Relaxed structures: Co(0001) on CaZrO3(001) (orthorhombic perovskite structure)

The metal film is strained to fit the substrate, and the learned potential PET-MAD placed it. DFT then relaxed the substrate's upper half and the film's two nearest planes, with the rest of the film rigid.

The substrate's slab alone (24 Ca, 72 O and 24 Zr atoms), relaxed in r2SCAN+rVV10:
120
Lattice="0 7.9908 0 -17.2659 0 0 0 0 28.7265" pbc="T T F"
O -12.357 0.064 5.5
O -6.602 0.064 5.5
O -0.846 0.064 5.5
O -12.357 3.932 5.5
O -6.602 3.932 5.5
O -0.847 3.932 5.5
O -14.609 5.993 5.687
O -8.854 5.993 5.687
O -3.099 5.993 5.687
Ca -16.966 5.993 6.01
Ca -11.211 5.993 6.01
Ca -5.455 5.993 6.01
Ca -17.024 1.998 6.229
Ca -11.269 1.998 6.229
Ca -5.513 1.998 6.229
O -14.638 1.997 6.313
O -8.883 1.997 6.313
O -3.128 1.997 6.313
Zr -14.104 4.067 6.335
Zr -8.348 4.067 6.335
Zr -2.593 4.067 6.335
Zr -14.103 7.918 6.335
Zr -8.348 7.918 6.335
Zr -2.593 7.918 6.335
O -16.044 4.354 7.431
O -10.289 4.354 7.431
O -4.534 4.354 7.431
O -16.044 7.632 7.431
O -10.289 7.632 7.431
O -4.534 7.632 7.431
O -13.339 4.357 8.133
O -7.583 4.357 8.133
O -1.828 4.357 8.133
O -13.339 7.628 8.133
O -7.583 7.628 8.133
O -1.828 7.628 8.133
O -11.787 1.998 8.465
O -6.031 1.998 8.465
O -0.276 1.998 8.465
Zr -17.203 0.003 9.065
Zr -11.448 0.003 9.065
Zr -5.693 0.003 9.065
Zr -17.203 3.992 9.065
Zr -11.448 3.992 9.065
Zr -5.693 3.992 9.065
Ca -14.693 5.993 9.084
Ca -8.938 5.993 9.084
Ca -3.182 5.993 9.084
Ca -14.065 1.997 9.221
Ca -8.31 1.997 9.221
Ca -2.555 1.997 9.221
O -17.043 5.993 9.666
O -11.287 5.993 9.666
O -5.532 5.993 9.666
O -15.537 0.461 10.206
O -9.781 0.461 10.206
O -4.026 0.461 10.206
O -15.537 3.535 10.206
O -9.781 3.535 10.206
O -4.026 3.535 10.206
O -12.67 0.498 10.775
O -6.915 0.498 10.775
O -1.16 0.498 10.775
O -12.67 3.496 10.774
O -6.915 3.496 10.774
O -1.16 3.496 10.774
O -14.147 5.993 11.332
O -8.392 5.993 11.332
O -2.636 5.993 11.332
Ca -16.937 1.998 11.775
Ca -11.182 1.998 11.775
Ca -5.426 1.998 11.775
Zr -14.316 0.008 11.929
Zr -8.561 0.008 11.929
Zr -2.806 0.008 11.929
Zr -14.316 3.987 11.929
Zr -8.561 3.987 11.929
Zr -2.806 3.987 11.929
Ca -11.806 5.993 11.925
Ca -6.05 5.993 11.925
Ca -0.295 5.993 11.925
O -14.661 1.998 12.541
O -8.906 1.998 12.541
O -3.151 1.998 12.541
O -16.207 4.358 12.864
O -10.451 4.358 12.864
O -4.696 4.358 12.864
O -16.207 7.627 12.864
O -10.451 7.627 12.864
O -4.696 7.627 12.864
O -13.151 4.352 13.559
O -7.396 4.352 13.559
O -1.641 4.352 13.559
O -13.151 7.634 13.559
O -7.396 7.634 13.559
O -1.641 7.634 13.559
O -11.748 1.998 14.689
O -5.992 1.998 14.689
O -0.237 1.998 14.689
Zr -16.968 4.066 14.661
Zr -11.212 4.066 14.661
Zr -5.457 4.066 14.661
Zr -16.968 7.919 14.661
Zr -11.212 7.919 14.661
Zr -5.457 7.92 14.661
Ca -14.133 1.997 14.77
Ca -8.378 1.997 14.77
Ca -2.623 1.997 14.77
Ca -14.076 5.993 14.979
Ca -8.32 5.993 14.979
Ca -2.565 5.993 14.979
O -11.72 5.993 15.306
O -5.965 5.993 15.306
O -0.209 5.993 15.306
O -15.22 0.061 15.495
O -9.464 0.061 15.495
O -3.709 0.061 15.495
O -15.22 3.934 15.495
O -9.464 3.934 15.495
O -3.709 3.934 15.495

The strained film alone (112 Co atoms), relaxed in r2SCAN+rVV10:
112
Lattice="0 7.9908 0 -17.2659 0 0 0 0 28.7265" pbc="T T F"
Co -14.929 0.839 17.595
Co -12.463 0.839 17.595
Co -9.996 0.839 17.595
Co -7.53 0.839 17.595
Co -5.063 0.839 17.595
Co -2.596 0.839 17.595
Co -0.13 0.839 17.595
Co -16.162 2.837 17.595
Co -13.696 2.837 17.595
Co -11.229 2.837 17.595
Co -8.763 2.837 17.595
Co -6.296 2.837 17.595
Co -3.83 2.837 17.595
Co -1.363 2.837 17.595
Co -14.929 4.835 17.595
Co -12.463 4.835 17.595
Co -9.996 4.835 17.595
Co -7.53 4.835 17.595
Co -5.063 4.835 17.595
Co -2.596 4.835 17.595
Co -0.13 4.835 17.595
Co -16.162 6.832 17.595
Co -13.696 6.832 17.595
Co -11.229 6.832 17.595
Co -8.763 6.832 17.595
Co -6.296 6.832 17.595
Co -3.83 6.832 17.595
Co -1.363 6.832 17.595
Co -16.162 0.241 19.573
Co -13.696 0.241 19.573
Co -11.229 0.241 19.573
Co -8.763 0.241 19.573
Co -6.296 0.241 19.573
Co -3.83 0.241 19.573
Co -1.363 0.241 19.573
Co -14.929 2.239 19.573
Co -12.463 2.239 19.573
Co -9.996 2.239 19.573
Co -7.529 2.239 19.573
Co -5.063 2.239 19.573
Co -2.596 2.239 19.573
Co -0.13 2.239 19.573
Co -16.162 4.237 19.573
Co -13.696 4.237 19.573
Co -11.229 4.237 19.573
Co -8.763 4.237 19.573
Co -6.296 4.237 19.573
Co -3.83 4.237 19.573
Co -1.363 4.237 19.573
Co -14.929 6.234 19.573
Co -12.463 6.234 19.573
Co -9.996 6.234 19.573
Co -7.529 6.234 19.573
Co -5.063 6.234 19.573
Co -2.596 6.234 19.573
Co -0.13 6.234 19.573
Co -14.931 0.817 21.662
Co -12.464 0.817 21.662
Co -9.998 0.817 21.662
Co -7.531 0.817 21.662
Co -5.065 0.817 21.662
Co -2.598 0.817 21.662
Co -0.131 0.817 21.662
Co -16.164 2.814 21.662
Co -13.697 2.814 21.662
Co -11.231 2.814 21.662
Co -8.764 2.814 21.662
Co -6.298 2.814 21.662
Co -3.831 2.814 21.662
Co -1.365 2.814 21.662
Co -14.931 4.812 21.662
Co -12.464 4.812 21.662
Co -9.998 4.812 21.662
Co -7.531 4.812 21.662
Co -5.065 4.812 21.662
Co -2.598 4.812 21.662
Co -0.131 4.812 21.662
Co -16.164 6.81 21.662
Co -13.697 6.81 21.662
Co -11.231 6.81 21.662
Co -8.764 6.81 21.662
Co -6.298 6.81 21.662
Co -3.831 6.81 21.662
Co -1.365 6.81 21.662
Co -16.164 0.151 23.666
Co -13.697 0.151 23.666
Co -11.231 0.151 23.666
Co -8.764 0.151 23.666
Co -6.298 0.151 23.666
Co -3.831 0.151 23.666
Co -1.365 0.151 23.666
Co -14.931 2.149 23.666
Co -12.464 2.149 23.666
Co -9.998 2.149 23.666
Co -7.531 2.149 23.666
Co -5.064 2.149 23.666
Co -2.598 2.149 23.666
Co -0.131 2.149 23.666
Co -16.164 4.146 23.666
Co -13.697 4.146 23.666
Co -11.231 4.146 23.666
Co -8.764 4.146 23.666
Co -6.298 4.146 23.666
Co -3.831 4.146 23.666
Co -1.365 4.146 23.666
Co -14.931 6.144 23.666
Co -12.464 6.144 23.666
Co -9.998 6.144 23.666
Co -7.531 6.144 23.666
Co -5.064 6.144 23.666
Co -2.598 6.144 23.666
Co -0.131 6.144 23.666
